Relaxed structures from a DFT study of Rh on Si's site in SiC (F-43m)

They can include metastable forms and reference structures, such as a clean host or a free molecule. Learned potentials proposed many of the starting structures, and made any amorphous part.

A periodic cell (C128RhSi127, charge +1), relaxed in HSE06:
256
Lattice="-8.6976 8.6976 8.6976 8.6976 -8.6976 8.6976 8.6976 8.6976 -8.6976" pbc="T T T"
C 7.61 7.611 -7.61
Si 8.695 6.523 -6.524
Si 6.523 8.698 -6.523
C 7.61 5.436 -5.437
C 5.435 7.611 -5.437
Si 8.697 4.35 -4.351
Si 6.523 6.524 -4.35
Si 6.522 10.871 -4.35
Si 4.351 4.347 -4.349
Si 10.866 6.523 -4.349
Si 4.35 8.697 -4.349
Si 8.695 8.698 -4.349
C 3.261 3.261 -3.262
C 7.61 3.263 -3.264
C 11.959 3.261 -3.262
C 5.435 5.437 -3.263
C 9.784 5.436 -3.262
C 3.263 7.61 -3.26
C 7.61 7.611 -3.262
C 5.435 9.784 -3.262
C 3.261 11.959 -3.262
Si 13.048 2.174 -2.176
Si 2.176 4.347 -2.172
Si 6.526 4.355 -2.181
Si 10.873 4.351 -2.177
Si 4.351 6.523 -2.173
Si 8.697 6.526 -2.176
Si 2.18 8.694 -2.168
Si 6.523 8.697 -2.175
Si 4.348 10.869 -2.176
C 11.961 1.087 -1.089
C 1.086 3.261 -1.087
C 5.433 3.268 -1.094
C 9.786 3.263 -1.089
C 14.133 3.26 -1.086
C 3.261 5.436 -1.087
C 7.61 5.438 -1.089
C 1.088 7.61 -1.085
C 5.436 7.61 -1.087
C 9.783 7.61 -1.086
C 3.262 9.785 -1.086
C 1.086 11.959 -1.087
C 5.435 11.957 -1.089
C 3.259 14.132 -1.089
Si 13.048 0.001 0
Si 17.393 -0.001 0
Si 2.169 2.174 0
Si 6.544 2.199 -0.025
Si 10.881 2.18 -0.006
Si -0.001 4.347 0.002
Si 4.348 4.354 0
Si 8.703 4.358 -0.006
Si 2.175 6.523 0.002
Si 6.523 6.525 0
Si 0 8.697 0.002
Si 4.349 8.697 0.001
Si 2.172 10.869 0
Si 6.522 10.87 0
Si 4.342 13.037 -0.006
Si 2.164 15.215 -0.006
C 5.389 1.134 1.041
C 11.959 -1.087 1.087
C 1.087 1.087 1.087
C 9.791 1.091 1.084
C 14.133 1.087 1.087
C -1.088 3.261 1.088
C 3.255 3.268 1.084
C 7.613 3.269 1.084
C 11.961 3.263 1.087
C 1.085 5.437 1.087
C 5.435 5.436 1.087
C 9.786 5.438 1.087
C -1.088 7.611 1.087
C 3.262 7.61 1.088
C 7.609 7.61 1.087
C 1.086 9.784 1.087
C 5.436 9.785 1.087
C -1.089 11.959 1.087
C 3.259 11.957 1.087
C 1.084 14.132 1.087
Si 13.048 -2.175 2.175
Si 2.167 0 2.174
Rh 6.523 0 2.174
Si 10.878 0 2.174
Si -0.003 2.175 2.175
Si 4.323 2.199 2.196
Si 8.722 2.199 2.152
Si 13.048 2.175 2.174
Si -2.175 4.349 2.174
Si 2.167 4.355 2.178
Si 6.523 4.355 2.174
Si 10.878 4.355 2.171
Si -0.002 6.524 2.175
Si 4.348 6.525 2.175
Si 8.697 6.525 2.174
Si -2.175 8.697 2.174
Si 2.174 8.697 2.174
Si 6.523 8.697 2.174
Si -0.002 10.871 2.174
Si 4.348 10.87 2.174
Si -2.175 13.046 2.174
Si 2.167 13.04 2.171
C 11.961 -3.264 3.262
C 1.087 -1.087 3.261
C 5.389 -1.134 3.308
C 9.791 -1.091 3.265
C -1.088 1.087 3.261
C 3.254 1.091 3.265
C 7.656 1.134 3.308
C 11.959 1.087 3.261
C -3.262 3.261 3.261
C 1.084 3.263 3.262
C 5.432 3.269 3.265
C 9.79 3.268 3.264
C -1.089 5.436 3.261
C 3.259 5.438 3.262
C 7.61 5.436 3.261
C -3.262 7.611 3.262
C 1.086 7.611 3.261
C 5.436 7.61 3.261
C -1.088 9.784 3.262
C 3.262 9.785 3.261
C -3.262 11.959 3.261
C 1.085 11.958 3.261
C 3.255 14.127 3.264
Si 10.877 2.174 4.349
Si 13.046 4.347 4.346
Si -0.003 4.35 4.349
Si 8.697 4.354 4.349
Si -2.176 6.523 4.347
Si 2.172 6.526 4.349
Si 6.522 6.525 4.349
Si 10.87 6.523 4.346
Si 0 8.698 4.347
Si 4.349 8.698 4.347
Si 8.696 8.697 4.347
Si -2.174 10.872 4.347
Si 2.175 10.872 4.346
Si 6.523 10.87 4.349
Si 4.348 13.041 4.349
Si 6.544 -2.199 4.373
Si 10.881 -2.181 4.355
Si 4.323 0.022 4.373
Si 8.722 -0.022 4.373
Si 2.164 2.18 4.355
Si 6.501 2.199 4.373
Si 4.342 4.358 4.355
C 7.61 -5.438 5.438
C 5.433 -3.268 5.442
C 9.786 -3.264 5.438
C 3.255 -1.09 5.442
C 7.613 -1.091 5.443
C 1.084 1.088 5.438
C 5.432 1.091 5.443
C 9.79 1.09 5.442
C -1.088 3.26 5.434
C 3.259 3.263 5.438
C 7.613 3.268 5.442
C -3.263 5.434 5.434
C 1.086 5.436 5.436
C 5.435 5.438 5.438
C 9.784 5.436 5.436
C -1.088 7.61 5.436
C 3.262 7.61 5.434
C 7.609 7.61 5.435
C -3.262 9.785 5.436
C 1.088 9.785 5.434
C 5.436 9.785 5.435
Si 8.697 -6.526 6.524
Si 6.526 -4.355 6.53
Si 4.348 -2.175 6.528
Si 8.703 -2.181 6.533
Si 2.167 0.003 6.53
Si 6.523 0 6.53
Si -0.003 2.174 6.525
Si 4.342 2.18 6.533
Si 8.697 2.174 6.528
Si -2.179 4.342 6.517
Si 10.869 4.347 6.521
Si 2.172 4.351 6.525
Si 6.519 4.355 6.53
Si -4.356 6.517 6.513
Si 0 6.523 6.518
Si 4.348 6.526 6.525
Si 8.694 6.523 6.522
Si -2.175 8.698 6.517
Si 2.18 8.701 6.517
Si 6.523 8.698 6.523
Si -4.35 10.872 6.518
Si 0.005 10.878 6.513
C 7.61 -7.611 7.611
C 3.261 -3.261 7.611
C 7.61 -3.264 7.613
C 5.435 -1.087 7.61
C -1.089 1.087 7.611
C 3.259 1.087 7.613
C 7.61 1.087 7.61
C 1.086 3.261 7.611
C 5.435 3.263 7.613
C -1.085 5.43 7.604
C 3.261 5.436 7.611
C 7.61 5.437 7.612
C -3.266 7.607 7.603
C 1.093 7.608 7.604
C 5.435 7.611 7.611
C 9.782 7.61 7.609
C -5.443 9.787 7.604
C -1.084 9.788 7.603
Si 6.523 -6.525 8.699
Si 4.351 -4.348 8.698
Si 2.175 -2.172 8.698
Si 6.523 -2.175 8.7
Si -0.002 0 8.699
Si 4.348 0.001 8.7
Si 2.172 2.174 8.7
Si 6.522 2.175 8.7
Si 0 4.344 8.697
Si 8.694 4.347 8.698
Si 4.348 4.35 8.7
Si -2.197 6.498 8.673
Si 2.179 6.523 8.697
Si 6.522 6.524 8.699
Si -4.374 8.676 8.673
Si 0.024 8.719 8.673
C -1.041 7.564 9.738
C 5.436 -3.261 9.785
C 3.262 -1.087 9.785
C 1.086 1.087 9.785
C 5.436 1.087 9.785
C -1.088 3.261 9.785
C 3.262 3.26 9.785
C -3.266 5.429 9.781
C 1.093 5.43 9.782
C 5.435 5.436 9.785
C -5.444 7.607 9.781
Si 4.35 -2.173 10.871
Si 2.174 0 10.872
Si 0 2.172 10.873
Si 4.349 2.173 10.873
Si -2.175 4.342 10.872
Si 2.18 4.342 10.875
Si -4.374 6.498 10.85
Si 0.024 6.498 10.894
C 3.262 -3.26 11.959
C 1.086 -1.087 11.959
C -1.088 1.087 11.959
C 3.262 1.086 11.959
C -3.262 3.262 11.959
C 1.088 3.259 11.96
C -1.084 5.429 11.963
Si 4.348 -0.001 13.044
Si 2.175 2.172 13.046
Si 0.005 4.339 13.052
C 3.259 -1.088 14.131
C 1.085 1.087 14.132
Si 2.167 -0.004 15.214

A periodic cell (C128RhSi127, net moment 1 μB), relaxed in HSE06:
256
Lattice="-8.6976 8.6976 8.6976 8.6976 -8.6976 8.6976 8.6976 8.6976 -8.6976" pbc="T T T"
Si 8.699 6.522 -6.523
C 7.605 5.435 -5.435
C 7.605 9.783 -5.441
Si 4.348 4.349 -4.349
Si 8.697 4.349 -4.35
Si 6.518 6.526 -4.349
Si 6.521 10.872 -4.35
C 3.264 3.261 -3.261
C 7.611 3.263 -3.263
C 11.954 3.263 -3.263
C 5.435 5.436 -3.261
C 9.784 5.438 -3.264
C 3.254 7.61 -3.256
C 7.61 7.611 -3.265
C 5.434 9.785 -3.262
C 3.261 11.959 -3.261
Si 4.364 2.179 -2.179
Si 8.697 2.175 -2.175
Si 13.039 2.176 -2.176
Si 2.176 4.347 -2.174
Si 6.527 4.352 -2.176
Si 10.869 4.351 -2.175
Si 4.347 6.524 -2.174
Si 8.698 6.526 -2.177
Si 2.171 8.698 -2.17
Si 6.523 8.697 -2.176
Si 4.349 10.872 -2.173
Si 2.178 13.046 -2.171
C 3.289 1.093 -1.093
C 7.611 1.087 -1.088
C 11.952 1.088 -1.089
C 16.204 1.132 -1.132
C 1.091 3.256 -1.085
C 5.444 3.266 -1.088
C 9.782 3.264 -1.088
C 14.114 3.275 -1.087
C 3.263 5.435 -1.087
C 7.612 5.44 -1.088
C 11.952 5.441 -1.087
C 1.086 7.609 -1.084
C 5.436 7.611 -1.088
C 3.261 9.785 -1.086
C 7.611 9.782 -1.088
C 1.087 11.963 -1.085
Rh -0.001 -0.001 0
Si 4.362 0 0
Si 8.697 0 0
Si 13.032 0 0
Si 2.21 2.185 -0.013
Si 6.527 2.176 0
Si 10.867 2.176 0
Si 15.184 2.184 0.013
Si -0.001 4.342 0
Si 4.359 4.357 -0.001
Si 8.697 4.352 0
Si 13.035 4.357 0.002
Si 2.174 6.521 0
Si 6.526 6.527 0
Si -0.001 8.697 0
Si 4.348 8.697 0
Si 2.174 10.874 0
Si 6.526 10.868 0.001
Si -0.001 13.052 0
C 3.288 -1.094 1.093
C 7.611 -1.088 1.088
C 11.952 -1.089 1.089
C 16.202 -1.133 1.133
C 1.191 1.132 1.132
C 5.442 1.088 1.089
C 9.783 1.087 1.088
C 14.106 1.093 1.093
C 3.28 3.275 1.088
C 7.612 3.264 1.088
C 11.95 3.266 1.089
C 1.087 5.432 1.086
C 5.442 5.441 1.088
C 9.782 5.44 1.089
C 3.261 7.609 1.087
C 7.611 7.612 1.089
C 1.086 9.786 1.085
C 5.436 9.784 1.088
C -1.088 11.963 1.086
C 3.263 11.959 1.088
C 1.091 14.139 1.086
Si 4.364 -2.18 2.18
Si 8.697 -2.176 2.176
Si 13.038 -2.177 2.176
Si 2.21 -0.013 2.185
Si 6.527 0 2.177
Si 10.867 0 2.177
Si 15.184 0.012 2.185
Si -0.003 2.174 2.175
Si 4.356 2.176 2.176
Si 8.697 2.175 2.176
Si 13.03 2.179 2.18
Si 2.178 4.348 2.172
Si 6.525 4.351 2.176
Si 10.867 4.352 2.176
Si -0.001 6.52 2.172
Si 4.349 6.523 2.174
Si 8.697 6.526 2.177
Si -2.172 8.698 2.171
Si 2.171 8.697 2.171
Si 6.523 8.697 2.177
Si 0 10.874 2.172
Si 4.347 10.871 2.175
Si 2.176 13.047 2.175
C 3.264 -3.262 3.262
C 7.611 -3.264 3.264
C 11.954 -3.264 3.264
C 1.091 -1.086 3.256
C 5.444 -1.089 3.267
C 9.782 -1.088 3.264
C 14.114 -1.088 3.276
C 3.28 1.087 3.276
C 7.612 1.088 3.264
C 11.95 1.088 3.267
C 1.091 3.262 3.263
C 5.44 3.263 3.264
C 9.783 3.263 3.264
C 14.13 3.261 3.262
C -1.087 5.433 3.26
C 3.261 5.436 3.261
C 7.61 5.438 3.264
C -3.255 7.61 3.256
C 1.084 7.609 3.258
C 5.434 7.61 3.262
C -1.086 9.786 3.258
C 3.254 9.785 3.256
C 7.61 9.783 3.266
C -3.263 11.959 3.261
C 1.086 11.961 3.26
C 5.435 11.958 3.262
Si 4.348 -4.35 4.35
Si 2.176 -2.175 4.348
Si -0.001 0 4.343
Si 2.178 2.171 4.349
Si -4.35 4.349 4.35
Si -0.001 4.347 4.348
Si 4.348 4.348 4.348
Si -2.172 6.522 4.347
Si 2.17 6.521 4.345
Si -4.338 8.699 4.341
Si -0.001 8.697 4.346
Si 4.337 8.696 4.341
Si -2.171 10.873 4.345
Si 2.171 10.873 4.347
Si 6.518 10.869 4.349
Si 8.697 -4.35 4.35
Si 6.527 -2.177 4.353
Si 10.869 -2.176 4.352
Si 4.359 -0.002 4.357
Si 8.697 0 4.353
Si 13.035 0.001 4.358
Si 6.525 2.175 4.352
Si 10.867 2.176 4.353
Si 8.697 4.349 4.35
Si 6.521 6.523 4.35
C 7.606 -5.436 5.435
C 5.435 -3.262 5.437
C 9.784 -3.264 5.439
C 3.263 -1.088 5.436
C 7.612 -1.089 5.44
C 1.087 1.085 5.432
C 5.442 1.087 5.442
C 9.782 1.088 5.44
C -1.087 3.259 5.434
C 3.261 3.26 5.436
C 7.61 3.264 5.439
C -3.258 5.434 5.434
C 1.085 5.434 5.434
C 5.432 5.436 5.437
C 9.789 5.435 5.435
C -5.417 7.61 5.422
C -1.086 7.609 5.434
C 3.253 7.609 5.431
C 7.605 7.612 5.442
C -3.254 9.786 5.431
C 1.085 9.785 5.434
C 5.416 9.785 5.422
Si 8.699 -6.524 6.523
Si 6.518 -4.35 6.526
Si 4.347 -2.175 6.524
Si 8.698 -2.177 6.526
Si 2.174 -0.001 6.521
Si 6.526 -0.001 6.528
Si -0.001 2.171 6.521
Si 4.349 2.173 6.524
Si 8.697 2.177 6.526
Si -2.172 4.346 6.522
Si 2.17 4.344 6.522
Si 6.521 4.35 6.523
Si -4.342 6.521 6.522
Si -0.001 6.521 6.522
Si 4.333 6.518 6.518
Si 8.695 6.522 6.523
Si -6.487 8.71 6.513
Si -2.171 8.697 6.521
Si 2.17 8.697 6.521
Si 6.486 8.684 6.513
C 7.61 -3.266 7.612
C 1.086 -1.085 7.609
C 5.436 -1.089 7.612
C 3.261 1.086 7.61
C 7.611 1.088 7.613
C -3.256 3.255 7.611
C 1.084 3.257 7.609
C 5.434 3.261 7.61
C -5.417 5.421 7.61
C -1.086 5.433 7.61
C 3.253 5.43 7.609
C 7.605 5.441 7.613
C -7.506 7.565 7.565
C -3.255 7.608 7.609
C 1.085 7.609 7.61
C 5.408 7.604 7.605
Si 2.171 -2.171 8.698
Si 6.523 -2.177 8.698
Si -0.001 0 8.698
Si 4.348 0 8.698
Si 2.171 2.17 8.697
Si 6.523 2.176 8.698
Si -4.338 4.34 8.699
Si -0.001 4.345 8.698
Si 4.337 4.34 8.696
Si -6.487 6.512 8.71
Si -2.171 6.52 8.698
Si 2.17 6.52 8.698
Si 6.486 6.512 8.686
C 7.605 -5.442 9.783
C 5.434 -3.262 9.785
C 3.261 -1.087 9.786
C 7.611 -1.089 9.783
C 1.086 1.084 9.786
C 5.436 1.088 9.784
C -1.086 3.257 9.787
C 3.254 3.255 9.785
C -3.254 5.43 9.786
C 1.085 5.433 9.786
C 5.416 5.421 9.785
Si 6.521 -4.35 10.872
Si 4.349 -2.174 10.872
Si 2.174 0 10.874
Si 0 2.171 10.875
Si 4.347 2.174 10.872
Si -2.171 4.344 10.874
Si 2.171 4.346 10.873
Si 6.518 4.348 10.869
C 3.261 -3.261 11.96
C 1.087 -1.086 11.964
C 3.263 1.087 11.96
C 1.086 3.259 11.962
Si 2.178 -2.172 13.047
Si 2.176 2.174 13.048
Si -0.001 0 13.053
C 1.091 1.085 14.139

A periodic cell (C128RhSi127, charge -1), relaxed in r2SCAN:
256
Lattice="-8.7134 8.7134 8.7134 8.7134 -8.7134 8.7134 8.7134 8.7134 -8.7134" pbc="T T T"
C 7.576 7.576 -7.476
Si 8.721 6.537 -6.493
Si 6.537 8.721 -6.493
C 7.625 5.424 -5.421
C 5.424 7.626 -5.421
Si 4.356 4.356 -4.355
Si 6.533 6.533 -4.352
Si 8.713 4.346 -4.344
Si 4.346 8.713 -4.344
C 7.624 3.259 -3.257
C 11.98 3.267 -3.268
C 5.443 5.443 -3.262
C 9.804 5.438 -3.256
C 3.259 7.624 -3.257
C 7.621 7.621 -3.258
C 5.438 9.804 -3.256
C 3.267 11.981 -3.268
Si 8.713 2.173 -2.174
Si 6.531 4.352 -2.175
Si 10.894 4.352 -2.174
Si 4.352 6.532 -2.175
Si 8.712 6.532 -2.175
Si 2.173 8.714 -2.174
Si 6.531 8.713 -2.175
Si 4.351 10.894 -2.174
C 11.986 1.087 -1.089
C 5.441 3.264 -1.088
C 9.804 3.262 -1.086
C 3.264 5.441 -1.088
C 7.623 5.442 -1.086
C 5.442 7.623 -1.086
C 3.262 9.805 -1.086
C 1.087 11.987 -1.089
Rh 0 0 0
Si 4.342 0 0
Si 8.713 0 0
Si 13.084 0 0
Si 2.16 2.16 0.01
Si 6.529 2.174 0
Si 10.897 2.174 0.001
Si 0 4.342 0
Si 4.351 4.351 0.002
Si 8.713 4.352 0
Si 2.173 6.529 0
Si 6.532 6.532 0.001
Si 0 8.713 0
Si 4.352 8.713 0
Si 2.174 10.897 0.001
Si 0 13.084 0
C 3.255 -1.084 1.095
C 7.622 -1.086 1.088
C 11.986 -1.087 1.089
C 5.44 1.087 1.089
C 9.804 1.085 1.088
C 14.171 1.084 1.095
C -1.084 3.255 1.095
C 3.265 3.266 1.094
C 7.622 3.262 1.086
C 11.985 3.264 1.089
C 1.087 5.44 1.089
C 5.442 5.443 1.087
C 9.804 5.442 1.087
C -1.086 7.622 1.088
C 3.261 7.622 1.086
C 7.623 7.623 1.087
C 1.085 9.804 1.088
C 5.442 9.804 1.087
C -1.088 11.987 1.089
C 3.264 11.985 1.089
C 1.084 14.171 1.095
C 1.137 1.137 1.237
Si 4.348 -2.175 2.177
Si 8.713 -2.173 2.174
Si 13.073 -2.174 2.185
Si 2.176 -0.008 2.22
Si 6.53 0 2.178
Si 10.897 0 2.178
Si -0.008 2.176 2.22
Si 4.353 2.173 2.185
Si 8.713 2.173 2.174
Si 13.078 2.175 2.177
Si -2.175 4.348 2.177
Si 2.173 4.353 2.185
Si 6.532 4.352 2.174
Si 10.895 4.352 2.175
Si 0 6.53 2.178
Si 4.351 6.532 2.174
Si 8.714 6.532 2.175
Si -2.173 8.714 2.174
Si 2.173 8.713 2.174
Si 6.531 8.714 2.175
Si -0.001 10.897 2.178
Si 4.352 10.895 2.175
Si -2.174 13.073 2.185
Si 2.174 13.078 2.177
C 3.266 -3.266 3.272
C 11.98 -3.267 3.268
C 1.097 -1.097 3.309
C 5.444 -1.09 3.269
C 9.804 -1.088 3.267
C -1.097 1.097 3.309
C 3.289 1.088 3.293
C 7.622 1.088 3.267
C 11.982 1.09 3.269
C -3.267 3.266 3.272
C 1.087 3.289 3.293
C 5.446 3.267 3.268
C 9.802 3.259 3.258
C -1.09 5.445 3.269
C 3.267 5.446 3.268
C 7.622 5.438 3.256
C 1.088 7.622 3.267
C 5.438 7.622 3.256
C -1.088 9.804 3.267
C 3.259 9.802 3.258
C -3.268 11.981 3.268
C 1.089 11.982 3.269
Si 8.713 4.346 4.344
Si 6.531 6.531 4.339
Si 4.346 8.713 4.345
Si 4.356 -4.356 4.356
Si 2.182 -2.183 4.375
Si 6.534 -2.179 4.354
Si 10.892 -2.179 4.359
Si 0 0 4.372
Si 4.367 0 4.369
Si 8.713 0 4.357
Si -2.183 2.182 4.375
Si 2.18 2.18 4.361
Si 6.534 2.179 4.359
Si 10.892 2.179 4.354
Si -4.357 4.356 4.356
Si 0 4.367 4.369
Si 4.357 4.357 4.358
Si -2.179 6.534 4.354
Si 2.179 6.535 4.359
Si 0 8.713 4.357
Si -2.179 10.892 4.359
Si 2.178 10.892 4.354
C 5.446 -3.268 5.445
C 9.803 -3.269 5.445
C 7.625 -1.091 5.446
C 9.801 1.091 5.446
C 7.623 3.268 5.445
C -3.268 5.446 5.445
C 5.447 5.447 5.442
C 9.801 5.424 5.421
C -1.091 7.625 5.446
C 3.268 7.623 5.445
C 7.616 7.616 5.405
C -3.269 9.803 5.445
C 1.091 9.801 5.446
C 5.424 9.801 5.421
C 3.275 -1.091 5.457
C 1.092 1.092 5.455
C 5.454 1.089 5.456
C -1.091 3.275 5.457
C 3.27 3.27 5.452
C 1.089 5.454 5.456
Si 6.54 -4.36 6.529
Si 10.888 -4.365 6.537
Si 4.361 -2.181 6.539
Si 8.713 -2.184 6.536
Si 2.181 0.001 6.539
Si 6.54 0 6.54
Si 0 2.181 6.539
Si 4.361 2.182 6.539
Si 8.713 2.183 6.536
Si -2.181 4.361 6.539
Si 2.181 4.361 6.539
Si 6.538 4.365 6.537
Si 10.887 4.36 6.529
Si -4.36 6.54 6.529
Si -0.001 6.54 6.54
Si 4.364 6.539 6.537
Si 8.705 6.537 6.494
Si -2.184 8.713 6.536
Si 2.183 8.714 6.536
Si 6.537 8.705 6.494
Si -4.365 10.888 6.537
Si 4.36 10.887 6.529
C 9.797 -5.458 7.619
C 5.447 -5.448 7.619
C 3.27 -3.271 7.627
C 7.626 -3.273 7.625
C 1.09 -1.09 7.626
C 5.451 -1.091 7.628
C 9.799 -1.091 7.626
C -1.09 1.09 7.626
C 3.271 1.09 7.627
C 7.628 1.091 7.626
C -3.271 3.27 7.627
C 1.09 3.271 7.627
C 5.449 3.272 7.625
C -5.448 5.448 7.619
C 3.272 5.449 7.625
C -1.092 5.451 7.628
C 7.629 5.458 7.619
C -3.274 7.626 7.625
C 1.091 7.628 7.626
C 5.458 7.629 7.619
C -5.458 9.798 7.619
C -1.091 9.799 7.626
Si 6.554 -6.554 8.703
Si 4.362 -4.362 8.712
Si 2.181 -2.181 8.713
Si 6.539 -2.184 8.714
Si 0 0 8.714
Si 4.361 0 8.714
Si -2.181 2.181 8.713
Si 2.181 2.181 8.714
Si 6.539 2.184 8.713
Si -4.363 4.362 8.712
Si 0 4.361 8.714
Si 4.362 4.362 8.716
Si -2.184 6.539 8.714
Si 2.184 6.539 8.713
Si -6.554 6.553 8.703
Si 6.553 6.553 8.724
C 5.449 -3.272 9.802
C 3.271 -1.091 9.8
C 1.09 1.09 9.801
C 5.451 1.091 9.8
C -1.091 3.271 9.8
C 3.27 3.27 9.8
C -3.272 5.449 9.802
C 5.447 5.448 9.808
C 1.091 5.451 9.8
Si 4.361 -2.182 10.888
Si 2.181 -0.001 10.888
Si -0.001 2.181 10.888
Si 4.361 2.181 10.888
Si -2.182 4.361 10.888
Si 2.18 4.362 10.888
C 3.27 -3.271 11.975
C 1.092 -1.093 11.972
C 5.454 -1.089 11.971
C -1.093 1.092 11.972
C 3.275 1.091 11.97
C -3.271 3.27 11.975
C 1.09 3.275 11.97
C -1.09 5.454 11.971
Si 2.18 -2.181 13.066
Si 0 0 13.055
Si 4.367 0 13.058
Si -2.181 2.18 13.066
Si 2.182 2.182 13.052
Si 0 4.367 13.058
C 3.289 -1.088 14.134
C 1.097 1.097 14.118
C -1.088 3.289 14.134
C 3.266 3.266 14.155
Si 2.176 0.008 15.207
Si 0.008 2.176 15.207
C 1.137 -1.137 16.19
C -1.137 1.137 16.19
